Relaxed structures: P42/mnm IrO2(100) on I4/mmm TiH2(112)

1 cell of IrO2(100) on 1 of TiH2(112), with [001] along [11-1]; the film is strained by +1.1% and −2.7% in the plane and +1.0% along its normal. The learned potential PET-MAD placed the film on the substrate, for up to three pairs of terminations. DFT then relaxed up to 6 Å on each side of the interface, with the rest of the substrate held and the rest of the film rigid, and the same atoms of each slab alone.

The interface (14 H, 6 Ir, 12 O and 7 Ti atoms), relaxed in r2SCAN+rVV10:
39
Lattice="3.073 0 0 0 4.5169 0 0 0 38.4" pbc="T T F"
H 2.061 1.082 7.576
H 2.064 3.429 7.577
Ti 0.531 4.515 7.99
Ti 2.041 2.256 9.134
H 0.505 1.2 9.289
H 0.505 3.314 9.289
H 1.995 1.142 10.716
H 1.994 3.369 10.715
Ti 0.46 4.516 10.742
H 0.37 1.129 12.242
Ti 1.907 2.258 12.242
H 0.37 3.388 12.242
H 1.851 1.089 13.759
H 1.849 3.382 13.781
Ti 0.309 4.508 13.776
Ti 1.805 2.218 15.248
H 0.276 3.317 15.314
H 0.276 1.068 15.413
H 1.81 3.56 16.507
H 1.81 0.998 16.887
Ti 0.273 4.309 17.095
O 0.276 2.672 17.916
Ir 1.812 1.55 18.463
O 0.276 0.391 19.083
O 1.814 2.645 20.119
Ir 0.279 3.715 20.795
O 1.815 0.19 21.578
O 0.28 2.441 22.27
Ir 1.816 1.479 23.048
O 0.279 0.557 23.887
O 1.817 2.817 24.471
Ir 0.28 3.737 25.308
O 1.816 0.126 26.172
O 0.279 2.385 26.717
Ir 1.815 1.479 27.584
O 0.278 0.571 28.447
O 1.811 2.826 28.991
Ir 0.275 3.771 29.848
O 1.812 4.293 30.889

The strained slab of P42/mnm IrO2(100) alone (6 Ir and 12 O atoms), relaxed in r2SCAN+rVV10:
18
Lattice="3.073 0 0 0 4.5169 0 0 0 26.88" pbc="T T F"
O 0.292 2.207 6.857
Ir 1.828 1.484 7.776
O 0.292 0.482 8.573
O 1.828 2.709 9.277
Ir 0.292 3.715 10.032
O 1.828 0.125 10.879
O 0.292 2.372 11.476
Ir 1.828 1.456 12.313
O 0.292 0.538 13.151
O 1.83 2.797 13.734
Ir 0.293 3.718 14.572
O 1.829 0.107 15.435
O 0.291 2.366 15.981
Ir 1.827 1.459 16.848
O 0.29 0.551 17.711
O 1.824 2.806 18.255
Ir 0.288 3.751 19.111
O 1.825 4.273 20.153
